Relaxed surfaces of UMgBa2O6 (Fm-3m)

Miller indices refer to the conventional cell with roughly a = 8.4 Å. A slab's termination, or an adsorbate's site, needn't be the most stable one. Unless it was free, the lattice is the bulk crystal's, which may come from another functional.

A (100) slab with H added as an adsorbate (4 Ba, 1 H, 2 Mg, 12 O and 2 U atoms, net moment 1 μB), relaxed in r2SCAN with the first 8 atoms held:
21
Lattice="5.9332 0 0 0 5.9332 0 0 0 24.1908" pbc="T T F"
O 2.968 2.964 6.697
Ba 2.967 0.001 6.992
U 2.967 2.967 8.648
O 1.521 1.393 8.733
O 4.413 1.392 8.734
O 1.521 4.543 8.729
O 4.413 4.543 8.731
Mg 0.001 0 8.985
O 2.93 2.9 10.722
Ba 5.905 2.987 10.756
Ba 2.973 5.928 10.862
O 0.114 0.133 10.994
Mg 3.031 3.043 12.721
O 4.312 4.531 12.814
O 1.314 4.155 12.957
O 4.681 1.761 13.06
U 5.909 5.885 13.096
O 1.913 1.45 13.424
H 2.582 0.878 13.825
Ba 0.033 3.005 14.865
O 5.86 5.657 15.074

A (100) slab with H added as an adsorbate (4 Ba, 1 H, 2 Mg, 12 O and 2 U atoms, net moment 1 μB), relaxed in r2SCAN with the first 8 atoms held:
21
Lattice="5.9332 0 0 0 5.9332 0 0 0 24.1908" pbc="T T F"
O 2.968 2.964 6.697
Ba 2.967 0.001 6.992
U 2.967 2.967 8.648
O 1.521 1.393 8.733
O 4.413 1.392 8.734
O 1.521 4.543 8.729
O 4.413 4.543 8.731
Mg 0.001 0 8.985
Ba 0.002 2.967 10.74
O 2.975 2.969 10.73
Ba 2.97 0.001 10.944
O 5.917 5.931 10.948
Mg 2.967 2.967 12.735
U 0.002 0 13.047
O 1.452 1.563 13.019
O 1.452 4.37 13.024
O 4.478 1.563 13.056
O 4.478 4.371 13.058
Ba 5.921 2.966 14.715
O 0.152 0.005 15.413
H 1.094 0.003 15.619

A (100) slab (4 Ba, 2 Mg, 12 O and 2 U atoms), relaxed in r2SCAN with the first 8 atoms held:
20
Lattice="5.9332 0 0 0 5.9332 0 0 0 24.1908" pbc="T T F"
O 2.968 2.964 6.697
Ba 2.967 0.001 6.992
U 2.967 2.967 8.648
O 1.521 1.393 8.733
O 4.413 1.392 8.734
O 1.521 4.543 8.729
O 4.413 4.543 8.731
Mg 0.001 0 8.985
Ba 0.001 2.967 10.746
O 2.968 2.97 10.709
Ba 2.967 0.001 10.946
O 5.932 5.931 10.982
Mg 2.967 2.967 12.704
U 0 0 13.043
O 1.447 1.575 12.956
O 4.487 1.575 12.959
O 1.447 4.358 12.96
O 4.487 4.358 12.963
Ba 0.001 2.966 14.699
O 0.003 0.004 14.994
